Relaxed point defects in Y2CI2 (R-3m)

Each is one defect in a periodic cell, named by the atoms that it adds and removes. Nearby atoms may have rearranged, and its site needn't be the most stable one. Unless it was free, the lattice is the bulk crystal's, which may come from another functional.

One I vacancy (C10I19Y20, charge +1), relaxed in r2SCAN+rVV10:
49
Lattice="-9.6454 3.3413 0 -3.8582 -4.455 -10.4507 -5.7873 -5.5688 10.4507" pbc="T T T"
Y -11.575 -2.229 -9.147
I -13.502 -3.34 -6.981
I -9.638 -3.338 -6.995
I -5.785 -3.347 -6.993
I -11.581 -0.004 -6.991
I -7.629 -4.458 -3.478
I -15.37 -4.359 -3.483
I -11.591 -4.37 -3.481
I -5.755 -1.194 -3.476
I -9.72 -1.12 -3.475
Y -17.359 -5.583 -1.333
Y -13.503 -5.56 -1.326
Y -9.648 -5.573 -1.326
Y -5.854 -5.609 -1.251
Y -7.699 -2.232 -1.317
Y -9.652 1.1 -1.323
Y -5.788 1.116 -1.327
Y -11.503 -2.27 -1.248
Y -3.855 -2.153 -1.248
C -15.428 -6.687 -0.013
C -11.562 -6.691 -0.018
C -7.696 -6.662 -0.019
C -13.499 -3.337 -0.023
C -9.669 -3.341 -0.01
C -5.792 -3.346 -0.024
C -11.581 -0.002 -0.02
C -7.718 -0.008 -0.007
C -3.859 -0.028 -0.016
Y -13.503 -7.789 1.303
Y -9.655 -7.806 1.304
Y -15.432 -4.472 1.323
Y -11.577 -4.469 1.328
Y -7.719 -4.456 1.328
Y -13.503 -1.117 1.299
Y -9.63 -1.103 1.328
Y -5.802 -1.107 1.327
Y -1.917 -1.11 1.32
I -13.508 -5.582 3.47
I -9.64 -5.575 3.459
I -5.791 -5.578 3.459
I -11.574 -2.226 3.46
I -7.721 -2.234 3.473
I -3.856 -2.233 3.454
I -7.772 -6.777 6.97
I -13.495 -3.346 6.967
I -9.64 -3.338 6.972
I -5.793 -3.341 6.965
Y -7.708 -4.454 9.119
C -5.778 -5.558 10.431

One C vacancy (C9I20Y20, charge +4), relaxed in r2SCAN+rVV10:
49
Lattice="-9.6454 3.3413 0 -3.8582 -4.455 -10.4507 -5.7873 -5.5688 10.4507" pbc="T T T"
Y -11.301 -2.369 -9.009
I -5.715 -3.385 -7.053
I -13.49 -3.288 -7.067
I -11.608 -0.027 -7.035
I -9.549 -3.404 -6.921
I -15.349 -4.409 -3.551
I -9.633 -1.204 -3.573
I -11.563 -4.478 -3.491
I -7.693 -4.48 -3.496
I -13.478 -1.112 -3.487
I -5.788 -1.111 -3.488
Y -9.659 0.79 -1.453
Y -17.095 -5.405 -1.434
Y -7.696 -2.302 -1.36
Y -3.842 -2.221 -1.37
Y -5.856 1.117 -1.358
Y -9.625 -5.564 -1.348
Y -13.468 -5.521 -1.317
Y -5.745 -5.519 -1.34
Y -11.581 -2.29 -1.345
C -15.48 -6.67 -0.005
C -11.577 -6.731 -0.006
C -7.748 -6.728 0.005
C -5.803 -3.355 -0.009
C -13.477 -3.333 -0.002
C -9.641 -3.345 -0.004
C -11.533 0.042 -0.013
C -7.703 0.043 -0.007
C -3.804 -0.016 -0.004
Y -13.423 -7.803 1.346
Y -7.698 -4.397 1.336
Y -13.539 -1.17 1.331
Y -5.815 -1.167 1.308
Y -9.655 -1.124 1.336
Y -9.624 -7.479 1.442
Y -15.436 -4.464 1.36
Y -11.587 -4.386 1.352
Y -2.185 -1.279 1.423
I -13.498 -5.581 3.48
I -5.809 -5.573 3.482
I -3.927 -2.28 3.54
I -11.585 -2.202 3.486
I -7.725 -2.209 3.483
I -9.647 -5.486 3.564
I -9.727 -3.281 6.907
I -7.666 -6.657 7.021
I -13.568 -3.3 7.043
I -5.793 -3.406 7.058
Y -7.981 -4.319 8.999

One C vacancy (C9I20Y20, charge +2), relaxed in r2SCAN+rVV10:
49
Lattice="-9.6454 3.3413 0 -3.8582 -4.455 -10.4507 -5.7873 -5.5688 10.4507" pbc="T T T"
Y -11.424 -2.314 -9.094
I -9.613 -3.371 -6.955
I -5.756 -3.366 -7.031
I -13.499 -3.315 -7.036
I -11.595 -0.013 -7.03
I -11.57 -4.463 -3.483
I -7.701 -4.464 -3.486
I -15.397 -4.436 -3.508
I -13.492 -1.117 -3.486
I -9.639 -1.142 -3.519
I -5.785 -1.112 -3.487
Y -17.207 -5.475 -1.36
Y -3.853 -2.233 -1.355
Y -9.645 0.931 -1.367
Y -9.63 -5.56 -1.342
Y -13.486 -5.545 -1.315
Y -5.763 -5.544 -1.327
Y -11.574 -2.26 -1.332
Y -7.705 -2.265 -1.338
Y -5.81 1.108 -1.345
C -15.453 -6.673 0.002
C -11.578 -6.714 -0.002
C -7.728 -6.703 -0.003
C -5.798 -3.353 -0.011
C -13.481 -3.335 0.002
C -9.643 -3.344 -0.004
C -11.553 0.019 -0.006
C -7.704 0.021 -0.01
C -3.831 -0.014 -0.011
Y -13.468 -7.797 1.335
Y -15.425 -4.454 1.344
Y -11.578 -4.419 1.329
Y -7.705 -4.427 1.322
Y -2.071 -1.212 1.349
Y -13.522 -1.144 1.317
Y -9.649 -1.127 1.332
Y -5.795 -1.144 1.305
Y -9.638 -7.62 1.356
I -13.498 -5.576 3.477
I -5.792 -5.57 3.478
I -9.64 -5.542 3.506
I -3.88 -2.251 3.498
I -11.576 -2.219 3.478
I -7.711 -2.226 3.476
I -9.668 -3.317 6.942
I -7.682 -6.672 7.019
I -5.787 -3.373 7.028
I -13.528 -3.325 7.021
Y -7.859 -4.373 9.084

One C vacancy (C9I20Y20, charge +3, atomic moments summing to 0.4 μB), loosely relaxed in r2SCAN+rVV10:
49
Lattice="-9.6454 3.3413 0 -3.8582 -4.455 -10.4507 -5.7873 -5.5688 10.4507" pbc="T T T"
Y -11.361 -2.342 -9.056
I -13.487 -3.297 -7.058
I -5.744 -3.371 -7.049
I -11.602 -0.026 -7.037
I -9.588 -3.385 -6.944
I -11.559 -4.464 -3.481
I -7.705 -4.476 -3.485
I -15.392 -4.424 -3.511
I -9.639 -1.169 -3.531
I -13.472 -1.109 -3.493
I -5.78 -1.104 -3.488
Y -17.164 -5.446 -1.389
Y -3.851 -2.231 -1.363
Y -9.655 0.868 -1.403
Y -9.628 -5.56 -1.343
Y -13.472 -5.538 -1.313
Y -5.747 -5.521 -1.332
Y -11.581 -2.273 -1.334
Y -7.696 -2.283 -1.346
Y -5.831 1.109 -1.347
C -15.474 -6.664 -0.002
C -11.582 -6.727 0.001
C -7.74 -6.719 -0.003
C -5.805 -3.355 -0.004
C -13.478 -3.334 -0.001
C -9.64 -3.342 -0.006
C -11.54 0.033 -0.01
C -7.7 0.038 -0.008
C -3.806 -0.022 -0.011
Y -13.451 -7.798 1.339
Y -11.582 -4.403 1.335
Y -7.704 -4.417 1.325
Y -13.532 -1.164 1.321
Y -9.655 -1.128 1.336
Y -5.806 -1.149 1.302
Y -9.624 -7.552 1.392
Y -15.433 -4.459 1.355
Y -2.12 -1.243 1.379
I -13.492 -5.577 3.478
I -5.801 -5.569 3.479
I -9.648 -5.52 3.522
I -3.89 -2.27 3.503
I -11.583 -2.214 3.476
I -7.715 -2.224 3.471
I -9.701 -3.312 6.935
I -7.693 -6.665 7.026
I -5.793 -3.381 7.044
I -13.528 -3.315 7.039
Y -7.917 -4.344 9.045

One Y vacancy (C10I20Y19, charge -3), relaxed in r2SCAN+rVV10:
49
Lattice="-9.6454 3.3413 0 -3.8582 -4.455 -10.4507 -5.7873 -5.5688 10.4507" pbc="T T T"
Y -11.552 -2.231 -9.165
I -9.638 -3.353 -6.998
I -5.782 -3.361 -6.989
I -13.496 -3.332 -6.968
I -11.567 -0.005 -6.998
I -15.432 -4.416 -3.456
I -9.694 -1.113 -3.487
I -5.778 -1.131 -3.452
I -7.708 -4.474 -3.441
I -11.562 -4.43 -3.444
I -13.524 -1.11 -3.397
Y -17.342 -5.551 -1.283
Y -13.511 -5.601 -1.334
Y -9.646 -5.542 -1.263
Y -7.767 -2.204 -1.323
Y -9.614 1.128 -1.34
Y -5.791 1.083 -1.291
Y -5.743 -5.529 -1.165
Y -3.856 -2.294 -1.172
Y -11.644 -2.204 -1.181
C -13.525 -3.612 -0.109
C -6.04 -3.21 -0.11
C -11.351 0.147 -0.108
C -9.59 -9.957 -0.011
C -11.549 -6.755 -0.002
C -15.436 -6.748 0.002
C -7.693 -6.65 0.004
C -9.755 -3.322 -0.002
C -3.841 -0.034 0.001
C -7.69 0.052 -0.009
Y -13.495 -7.826 1.287
Y -9.644 -7.797 1.301
Y -15.357 -4.411 1.31
Y -11.643 -4.407 1.31
Y -7.667 -4.399 1.315
Y -5.824 -1.188 1.301
Y -1.93 -1.19 1.301
Y -9.737 -1.06 1.297
I -9.656 -5.56 3.436
I -5.782 -5.556 3.412
I -3.861 -2.255 3.387
I -11.611 -2.204 3.404
I -13.515 -5.599 3.486
I -7.749 -2.209 3.473
I -7.744 -6.684 6.998
I -9.628 -3.37 6.965
I -13.466 -3.316 6.96
I -5.783 -3.334 7.002
Y -7.696 -4.476 9.166

One Y vacancy (C10I20Y19, charge -2, atomic moments summing to 0.6 μB), relaxed in r2SCAN+rVV10:
49
Lattice="-9.6454 3.3413 0 -3.8582 -4.455 -10.4507 -5.7873 -5.5688 10.4507" pbc="T T T"
Y -11.564 -2.242 -9.156
I -9.659 -3.361 -6.992
I -5.773 -3.373 -6.989
I -13.498 -3.343 -6.968
I -11.591 -0.019 -6.979
I -9.694 -1.098 -3.498
I -5.763 -1.124 -3.451
I -7.708 -4.467 -3.447
I -15.417 -4.412 -3.423
I -11.582 -4.429 -3.42
I -13.521 -1.102 -3.399
Y -9.606 1.139 -1.355
Y -17.355 -5.556 -1.298
Y -13.512 -5.598 -1.285
Y -9.651 -5.546 -1.273
Y -7.756 -2.191 -1.336
Y -5.787 1.079 -1.297
Y -5.8 -5.485 -1.203
Y -3.852 -2.304 -1.183
Y -11.584 -2.151 -1.214
C -13.527 -3.56 -0.11
C -6.043 -3.236 -0.135
C -11.335 0.123 -0.135
C -9.594 -9.957 -0.014
C -15.434 -6.718 0.016
C -11.563 -6.726 0.014
C -7.702 -6.657 0.013
C -9.741 -3.328 0.002
C -3.841 -0.035 0.007
C -7.68 0.055 -0.012
Y -13.503 -7.831 1.316
Y -9.652 -7.812 1.308
Y -15.444 -4.458 1.33
Y -11.556 -4.45 1.332
Y -7.672 -4.408 1.322
Y -5.829 -1.171 1.303
Y -1.923 -1.18 1.301
Y -9.708 -1.069 1.306
I -3.865 -2.284 3.342
I -5.774 -5.569 3.39
I -11.63 -2.22 3.366
I -13.508 -5.599 3.469
I -9.646 -5.575 3.456
I -7.738 -2.217 3.473
I -7.741 -6.679 7.004
I -13.455 -3.306 6.956
I -9.632 -3.342 6.996
I -5.791 -3.329 7.011
Y -7.706 -4.48 9.164

One interstitial I atom (C10I21Y20, charge +1), relaxed in r2SCAN+rVV10:
51
Lattice="-9.6454 3.3413 0 -3.8582 -4.455 -10.4507 -5.7873 -5.5688 10.4507" pbc="T T T"
C -3.86 -4.45 -10.419
Y -11.559 -2.258 -9.136
I -13.474 -3.418 -7.103
I -11.489 -0.019 -7.098
I -5.785 -3.362 -6.946
I -9.64 -3.345 -6.939
I -3.235 -3.228 -4.012
I -14.141 -2.25 -3.973
I -15.558 -4.798 -3.473
I -11.535 -4.552 -3.429
I -7.795 -4.436 -3.416
I -9.588 -1.117 -3.443
I -5.859 -1.016 -3.409
Y -13.492 -5.599 -1.277
Y -9.649 -5.575 -1.255
Y -5.879 -5.594 -1.252
Y -11.595 -2.234 -1.348
Y -7.698 -2.231 -1.288
Y -9.638 1.106 -1.283
Y -5.772 1.138 -1.27
Y -17.413 -5.593 -1.227
Y -3.879 -2.132 -1.249
C -15.409 -6.688 0.035
C -7.722 -6.675 0.032
C -13.508 -3.328 -0.032
C -9.677 -3.344 0.025
C -5.773 -3.342 -0.023
C -11.602 0.001 -0.043
C -7.705 -0.008 0.018
C -3.855 0.006 0.045
C -11.58 -6.681 0.051
Y -15.395 -4.446 1.313
Y -11.584 -4.432 1.332
Y -9.659 -1.152 1.282
Y -13.507 -1.107 1.289
Y -1.933 -1.107 1.334
Y -13.513 -7.774 1.374
Y -9.658 -7.793 1.374
Y -7.734 -4.453 1.353
Y -5.803 -1.1 1.362
I -13.493 -5.561 3.504
I -9.637 -5.57 3.507
I -5.777 -5.563 3.461
I -11.57 -2.223 3.462
I -7.731 -2.246 3.484
I -3.837 -2.238 3.485
I -7.456 -6.366 6.965
I -13.508 -3.357 7.034
I -9.613 -3.359 7.023
I -5.75 -3.302 7.046
Y -7.725 -4.392 9.231

One interstitial I atom (C10I21Y20, charge -1), relaxed in r2SCAN+rVV10:
51
Lattice="-9.6454 3.3413 0 -3.8582 -4.455 -10.4507 -5.7873 -5.5688 10.4507" pbc="T T T"
C -13.478 -1.126 -10.382
Y -11.585 -2.299 -9.178
I -6.174 -3.576 -7.174
I -11.092 -0.259 -7.174
I -9.679 -3.433 -6.979
I -13.532 -3.298 -6.965
I -3.786 -2.212 -5.642
I -15.45 -4.473 -3.467
I -11.551 -4.486 -3.463
I -7.721 -4.457 -3.468
I -9.667 -1.081 -3.5
I -13.52 -1.212 -3.311
I -5.894 -1.06 -3.338
Y -17.37 -5.563 -1.25
Y -13.502 -5.584 -1.337
Y -5.823 -5.593 -1.308
Y -11.519 -2.233 -1.319
Y -7.762 -2.239 -1.304
Y -3.868 -2.213 -1.312
Y -9.611 1.098 -1.281
Y -5.761 1.134 -1.306
Y -9.644 -5.598 -1.245
C -15.418 -6.693 -0.082
C -9.641 -3.287 -0.058
C -11.588 -6.66 0.017
C -7.691 -6.664 0.034
C -13.505 -3.364 -0.014
C -5.786 -3.336 -0.014
C -11.571 -0.025 0.008
C -7.74 -0.02 0.019
C -3.896 -0.003 -0.041
Y -13.574 -7.756 1.28
Y -15.355 -4.417 1.26
Y -11.646 -4.417 1.256
Y -7.639 -4.415 1.268
Y -1.927 -1.189 1.27
Y -13.5 -1.119 1.269
Y -9.643 -1.13 1.317
Y -5.791 -1.124 1.283
Y -9.617 -7.811 1.565
I -9.639 -5.098 3.241
I -3.913 -2.32 3.443
I -13.348 -5.593 3.496
I -5.83 -5.622 3.469
I -7.689 -2.165 3.474
I -11.63 -2.148 3.462
I -9.606 -3.363 6.974
I -13.506 -3.312 7
I -5.786 -3.322 7.035
I -7.622 -6.589 7.188
Y -7.686 -4.41 9.25

One interstitial C atom (C11I20Y20, charge +2), loosely relaxed in r2SCAN+rVV10:
51
Lattice="-9.6454 3.3413 0 -3.8582 -4.455 -10.4507 -5.7873 -5.5688 10.4507" pbc="T T T"
C -13.066 -1.379 -10.121
Y -11.302 -2.385 -8.938
I -5.772 -3.351 -7.013
I -13.52 -3.315 -6.996
I -11.618 0.01 -6.994
I -9.524 -3.406 -6.819
I -15.476 -4.398 -3.47
I -11.625 -4.42 -3.463
I -7.744 -4.43 -3.45
I -13.528 -1.086 -3.46
I -9.676 -1.107 -3.468
I -5.831 -1.086 -3.462
Y -17.278 -5.475 -1.309
Y -13.556 -5.483 -1.303
Y -9.683 -5.523 -1.33
Y -5.805 -5.519 -1.304
Y -11.61 -2.217 -1.307
Y -7.742 -2.234 -1.304
Y -3.888 -2.203 -1.337
Y -9.679 0.985 -1.309
Y -5.879 1.126 -1.314
C -15.463 -6.656 0.029
C -7.786 -6.694 0.024
C -11.649 -6.645 0.003
C -13.54 -3.302 0.016
C -9.679 -3.318 0.017
C -5.823 -3.331 0.017
C -7.712 0.012 0.03
C -3.897 0.019 0.005
C -11.58 0.055 0.012
Y -13.48 -7.757 1.348
Y -9.683 -7.623 1.347
Y -11.625 -4.399 1.338
Y -7.754 -4.412 1.339
Y -5.809 -1.153 1.34
Y -2.083 -1.158 1.342
Y -13.56 -1.116 1.336
Y -15.47 -4.427 1.369
Y -9.68 -1.11 1.361
I -13.532 -5.553 3.498
I -9.683 -5.527 3.502
I -5.837 -5.55 3.491
I -11.618 -2.2 3.481
I -7.746 -2.217 3.495
I -3.885 -2.238 3.503
I -9.838 -3.224 6.85
I -7.735 -6.636 7.024
I -5.842 -3.326 7.026
I -13.593 -3.293 7.055
Y -8.063 -4.25 8.972
C -6.297 -5.258 10.153

One interstitial C atom (C11I20Y20, charge +4), loosely relaxed in r2SCAN+rVV10:
51
Lattice="-9.6454 3.3413 0 -3.8582 -4.455 -10.4507 -5.7873 -5.5688 10.4507" pbc="T T T"
Y -11.612 -2.265 -9.19
I -13.559 -3.403 -7.114
I -9.654 -3.408 -7.079
I -5.831 -3.4 -7.065
I -11.626 -0.09 -7.03
I -5.985 -1.036 -3.705
I -15.401 -4.43 -3.511
I -11.573 -4.443 -3.513
I -7.655 -4.443 -3.461
I -13.518 -1.095 -3.527
I -9.774 -1.09 -3.524
Y -3.895 -1.807 -1.856
Y -7.918 -2.141 -1.497
Y -9.573 1.196 -1.453
Y -17.338 -5.564 -1.403
Y -13.499 -5.608 -1.384
Y -9.613 -5.573 -1.397
Y -5.805 1.201 -1.437
Y -5.705 -5.652 -1.326
Y -11.687 -2.322 -1.345
C -3.906 0.033 -0.175
C -15.466 -6.692 -0.079
C -11.555 -6.714 -0.056
C -5.085 -3.366 -0.054
C -3.73 -3.353 -0.068
C -7.796 -0.059 -0.116
C -12.021 0.005 -0.096
C -9.694 3.277 -0.1
C -7.673 -6.651 -0.022
C -13.463 -3.414 0.035
C -9.577 -3.333 -0.034
Y -13.523 -7.801 1.245
Y -5.662 -1.078 1.196
Y -1.992 -1.061 1.206
Y -9.687 -7.853 1.266
Y -15.494 -4.577 1.302
Y -11.58 -4.586 1.3
Y -7.85 -4.603 1.347
Y -9.484 -1.223 1.332
Y -13.493 -1.573 1.716
I -13.53 -5.614 3.425
I -7.604 -2.293 3.357
I -3.84 -2.295 3.392
I -9.668 -5.662 3.46
I -5.941 -5.684 3.555
I -11.391 -2.341 3.562
I -7.58 -6.606 6.762
I -13.512 -3.299 6.872
I -9.63 -3.333 6.884
I -5.743 -3.293 6.897
Y -7.675 -4.375 9.013

One interstitial C atom (C11I20Y20, charge -2), loosely relaxed in r2SCAN+rVV10:
51
Lattice="-9.6454 3.3413 0 -3.8582 -4.455 -10.4507 -5.7873 -5.5688 10.4507" pbc="T T T"
Y -11.631 -2.196 -9.204
I -13.518 -3.298 -7.015
I -9.682 -3.305 -7.047
I -11.579 0.047 -7.04
I -5.804 -3.149 -6.911
I -11.592 -4.632 -3.67
I -13.523 -1.129 -3.568
I -9.627 -1.134 -3.584
I -15.461 -4.48 -3.548
I -7.711 -4.467 -3.536
I -5.784 -1.121 -3.477
Y -11.571 -2.469 -1.526
Y -13.536 -5.577 -1.38
Y -9.632 -5.576 -1.382
Y -5.77 -5.582 -1.382
Y -7.76 -2.237 -1.374
Y -17.398 -5.574 -1.344
Y -3.838 -2.252 -1.328
Y -9.735 1.057 -1.315
Y -5.821 1.119 -1.336
C -11.575 -0.575 -0.413
C -11.592 -6.671 -0.067
C -7.695 -6.657 -0.083
C -13.562 -3.488 -0.121
C -9.584 -3.463 -0.132
C -5.751 -3.33 -0.086
C -7.788 0.007 -0.052
C -9.624 -9.855 -0.012
C -15.493 -6.686 -0.05
C -3.959 0.146 0.001
C -11.613 0.596 0.277
Y -13.553 -7.765 1.249
Y -9.653 -7.767 1.248
Y -11.599 -4.452 1.193
Y -15.433 -4.43 1.211
Y -7.719 -4.44 1.199
Y -9.7 -1.068 1.192
Y -5.783 -1.084 1.238
Y -13.456 -1.038 1.182
Y -1.971 -0.852 1.391
I -7.763 -2.2 3.337
I -13.517 -5.504 3.403
I -9.642 -5.501 3.391
I -5.775 -5.525 3.356
I -11.591 -2.182 3.359
I -3.913 -2.178 3.446
I -9.682 -3.372 6.924
I -5.815 -3.379 6.924
I -7.728 -6.697 6.96
I -13.561 -3.362 6.964
Y -7.731 -4.437 9.126

One interstitial C atom (C11I20Y20, charge +1, atomic moments summing to 0.6 μB), loosely relaxed in r2SCAN+rVV10:
51
Lattice="-9.6454 3.3413 0 -3.8582 -4.455 -10.4507 -5.7873 -5.5688 10.4507" pbc="T T T"
C -13.071 -1.391 -10.109
Y -11.347 -2.402 -8.955
I -13.526 -3.345 -6.951
I -5.769 -3.346 -7.025
I -11.624 -0.004 -7.001
I -9.53 -3.409 -6.822
I -11.628 -4.418 -3.455
I -13.535 -1.085 -3.452
I -9.678 -1.098 -3.459
I -5.834 -1.08 -3.461
I -15.498 -4.406 -3.444
I -7.739 -4.421 -3.445
Y -17.366 -5.5 -1.271
Y -13.584 -5.497 -1.297
Y -9.695 -5.527 -1.323
Y -5.816 -5.532 -1.292
Y -11.613 -2.218 -1.301
Y -7.737 -2.23 -1.295
Y -3.884 -2.186 -1.326
Y -9.66 0.996 -1.292
Y -5.842 1.128 -1.301
C -15.397 -6.661 0.039
C -7.775 -6.69 0.026
C -11.621 -6.63 0.001
C -13.534 -3.299 0.013
C -9.681 -3.317 0.018
C -5.827 -3.335 0.019
C -7.74 -0.004 0.03
C -3.966 0.026 -0.003
C -11.587 0.054 0.009
Y -13.52 -7.762 1.335
Y -9.704 -7.631 1.326
Y -11.626 -4.407 1.328
Y -7.748 -4.417 1.333
Y -13.548 -1.104 1.326
Y -5.78 -1.137 1.332
Y -1.996 -1.134 1.304
Y -15.477 -4.448 1.358
Y -9.666 -1.106 1.356
I -13.531 -5.556 3.495
I -5.831 -5.554 3.484
I -9.682 -5.533 3.493
I -11.62 -2.212 3.475
I -7.739 -2.223 3.488
I -3.86 -2.224 3.477
I -9.832 -3.228 6.856
I -7.734 -6.629 7.032
I -5.839 -3.289 6.987
I -13.595 -3.294 7.061
Y -8.017 -4.233 8.989
C -6.292 -5.242 10.143

One interstitial C atom (C11I20Y20, charge +3, atomic moments summing to 0.6 μB), relaxed in r2SCAN+rVV10:
51
Lattice="-9.6454 3.3413 0 -3.8582 -4.455 -10.4507 -5.7873 -5.5688 10.4507" pbc="T T T"
Y -11.626 -2.268 -9.202
I -13.567 -3.407 -7.116
I -9.658 -3.408 -7.093
I -5.827 -3.403 -7.074
I -11.625 -0.091 -7.041
I -5.958 -1.013 -3.712
I -15.402 -4.43 -3.5
I -11.565 -4.444 -3.504
I -7.645 -4.435 -3.46
I -13.511 -1.098 -3.523
I -9.762 -1.086 -3.521
Y -3.899 -1.837 -1.799
Y -7.875 -2.124 -1.49
Y -17.342 -5.562 -1.394
Y -13.499 -5.603 -1.376
Y -9.598 -5.569 -1.385
Y -9.621 1.198 -1.447
Y -5.809 1.192 -1.433
Y -5.7 -5.629 -1.315
Y -11.671 -2.309 -1.331
C -3.902 0.047 -0.166
C -15.463 -6.695 -0.081
C -11.558 -6.711 -0.056
C -5.109 -3.376 -0.05
C -3.745 -3.361 -0.068
C -7.814 -0.052 -0.109
C -12.027 0.001 -0.096
C -9.686 3.282 -0.091
C -7.687 -6.659 -0.029
C -13.458 -3.428 0.03
C -9.563 -3.332 -0.045
Y -13.521 -7.806 1.238
Y -5.676 -1.096 1.179
Y -2 -1.078 1.195
Y -9.679 -7.851 1.256
Y -15.476 -4.568 1.298
Y -11.577 -4.579 1.296
Y -7.795 -4.607 1.34
Y -9.52 -1.233 1.322
Y -13.484 -1.546 1.667
I -9.654 -5.662 3.438
I -13.533 -5.632 3.418
I -7.611 -2.293 3.35
I -3.848 -2.286 3.391
I -5.915 -5.699 3.559
I -11.41 -2.365 3.57
I -7.605 -6.588 6.762
I -13.526 -3.298 6.891
I -9.634 -3.322 6.893
I -5.749 -3.292 6.906
Y -7.69 -4.382 9.017

One interstitial C atom (C11I20Y20, charge -1, atomic moments summing to 0.6 μB), loosely relaxed in r2SCAN+rVV10:
51
Lattice="-9.6454 3.3413 0 -3.8582 -4.455 -10.4507 -5.7873 -5.5688 10.4507" pbc="T T T"
Y -11.615 -2.2 -9.188
I -13.511 -3.301 -7.01
I -9.677 -3.308 -7.039
I -11.583 0.041 -7.035
I -5.8 -3.152 -6.913
I -11.595 -4.616 -3.672
I -15.458 -4.468 -3.555
I -13.533 -1.135 -3.571
I -9.65 -1.12 -3.554
I -7.723 -4.467 -3.544
I -5.792 -1.118 -3.48
Y -11.602 -2.491 -1.534
Y -17.383 -5.559 -1.357
Y -13.547 -5.591 -1.38
Y -9.641 -5.578 -1.392
Y -5.785 -5.576 -1.397
Y -7.762 -2.241 -1.384
Y -3.869 -2.266 -1.331
Y -9.661 1.122 -1.33
Y -5.799 1.122 -1.343
C -11.599 -0.564 -0.409
C -15.479 -6.666 -0.056
C -11.593 -6.671 -0.067
C -7.707 -6.678 -0.077
C -9.595 -3.463 -0.13
C -13.544 -3.444 -0.108
C -5.755 -3.34 -0.086
C -9.642 -9.901 -0.026
C -7.786 0.02 -0.049
C -3.946 0.142 -0.004
C -11.587 0.585 0.276
Y -9.64 -7.754 1.246
Y -11.595 -4.465 1.211
Y -15.447 -4.443 1.224
Y -7.742 -4.441 1.209
Y -13.525 -1.1 1.195
Y -9.671 -1.053 1.197
Y -5.78 -1.08 1.25
Y -13.545 -7.766 1.259
Y -1.938 -0.83 1.401
I -11.59 -2.173 3.337
I -7.75 -2.201 3.346
I -13.517 -5.508 3.41
I -9.645 -5.513 3.402
I -5.785 -5.533 3.37
I -3.894 -2.196 3.42
I -13.544 -3.351 6.949
I -9.681 -3.375 6.913
I -5.812 -3.375 6.912
I -7.74 -6.706 6.976
Y -7.734 -4.423 9.106

One interstitial Y atom (C10I20Y21, charge +3), relaxed in r2SCAN+rVV10:
51
Lattice="-9.6454 3.3413 0 -3.8582 -4.455 -10.4507 -5.7873 -5.5688 10.4507" pbc="T T T"
Y -11.588 -2.272 -9.203
I -5.88 -3.402 -7.007
I -13.501 -3.333 -7.025
I -9.639 -3.344 -7.031
I -11.463 -0.056 -6.997
Y -3.855 -2.227 -5.27
I -15.438 -4.452 -3.522
I -11.56 -4.459 -3.515
I -7.71 -4.444 -3.512
I -13.498 -1.222 -3.53
I -9.642 -1.116 -3.516
I -5.895 -1.061 -3.542
Y -17.368 -5.574 -1.37
Y -9.649 -5.562 -1.354
Y -5.842 -5.587 -1.351
Y -13.518 -5.542 -1.4
Y -11.516 -2.251 -1.335
Y -7.742 -2.26 -1.321
Y -3.851 -2.226 -1.301
Y -9.588 1.058 -1.341
Y -5.767 1.16 -1.339
C -13.493 -3.358 -0.057
C -5.792 -3.349 -0.07
C -11.593 0.015 -0.071
C -7.727 0.006 -0.054
C -3.864 -0.02 -0.059
C -9.631 -10.002 -0.028
C -15.413 -6.689 -0.036
C -11.545 -6.7 -0.02
C -7.702 -6.674 -0.021
C -9.648 -3.325 -0.031
Y -9.646 -7.798 1.213
Y -15.399 -4.422 1.232
Y -11.624 -4.431 1.245
Y -1.912 -1.166 1.233
Y -13.55 -7.74 1.251
Y -7.655 -4.437 1.262
Y -13.49 -1.118 1.264
Y -9.623 -1.139 1.312
Y -5.771 -1.109 1.281
I -13.497 -5.563 3.425
I -5.784 -5.575 3.423
I -9.646 -5.458 3.442
I -11.583 -2.224 3.425
I -7.699 -2.23 3.435
I -3.842 -2.239 3.409
I -7.615 -6.622 6.918
I -13.503 -3.332 6.943
I -9.636 -3.345 6.938
I -5.794 -3.331 6.953
Y -7.726 -4.402 9.128

I in place of one C atom (C9I21Y20, charge +3), relaxed in r2SCAN+rVV10:
50
Lattice="-9.6454 3.3413 0 -3.8582 -4.455 -10.4507 -5.7873 -5.5688 10.4507" pbc="T T T"
Y -11.25 -2.396 -8.993
I -13.491 -3.308 -7.052
I -5.731 -3.37 -7.036
I -11.592 -0.016 -7.027
I -9.524 -3.416 -6.882
I -15.324 -4.382 -3.581
I -9.638 -1.234 -3.596
I -11.559 -4.473 -3.491
I -7.685 -4.479 -3.492
I -13.479 -1.107 -3.488
I -5.79 -1.111 -3.488
Y -9.666 0.738 -1.454
Y -17.044 -5.374 -1.446
Y -3.855 -2.23 -1.364
Y -5.848 1.098 -1.351
Y -13.462 -5.514 -1.313
Y -9.622 -5.546 -1.346
Y -5.75 -5.512 -1.331
Y -11.591 -2.285 -1.337
Y -7.694 -2.295 -1.347
C -15.434 -6.663 0.004
C -11.591 -6.679 -0.003
C -7.714 -6.677 0.007
C -5.799 -3.353 -0.005
C -13.481 -3.332 -0.002
C -9.643 -3.34 0
C -11.573 -0.005 -0.007
C -7.691 -0.005 -0.008
C -3.856 -0.014 -0.004
I -9.643 3.34 -0.003
Y -13.432 -7.784 1.346
Y -11.591 -4.392 1.344
Y -7.689 -4.401 1.333
Y -13.535 -1.174 1.327
Y -5.822 -1.169 1.309
Y -9.657 -1.139 1.341
Y -9.618 -7.424 1.45
Y -15.424 -4.455 1.36
Y -2.237 -1.313 1.442
I -13.496 -5.575 3.488
I -5.812 -5.579 3.488
I -11.594 -2.203 3.486
I -7.73 -2.212 3.487
I -9.647 -5.448 3.591
I -3.957 -2.303 3.577
I -9.758 -3.264 6.878
I -7.684 -6.664 7.02
I -5.794 -3.376 7.048
I -13.554 -3.315 7.037
Y -8.032 -4.287 8.986
